Relaxed crystal structures

Er5Zr3N8 (R-3m), relaxed in r2SCAN:
{"group": "R-3m", "cell": {"a": 6.656, "c": 16.375}, "sites": [["Er", "3a", 0, 0, 0], ["Er", "3b", 0, 0, 0.5], ["Er", "9d", 0.5, 0, 0.5], ["Zr", "9e", 0.5, 0, 0], ["N", "6c", 0, 0, 0.2546], ["N", "18h", 0.163, 0.837, 0.587]]}

Zr3TiN4 (Pm-3m), relaxed in r2SCAN:
{"group": "Pm-3m", "cell": {"a": 4.517}, "sites": [["Ti", "1a", 0, 0, 0], ["Zr", "3c", 0, 0.5, 0.5], ["N", "1b", 0.5, 0.5, 0.5], ["N", "3d", 0.5, 0, 0]]}
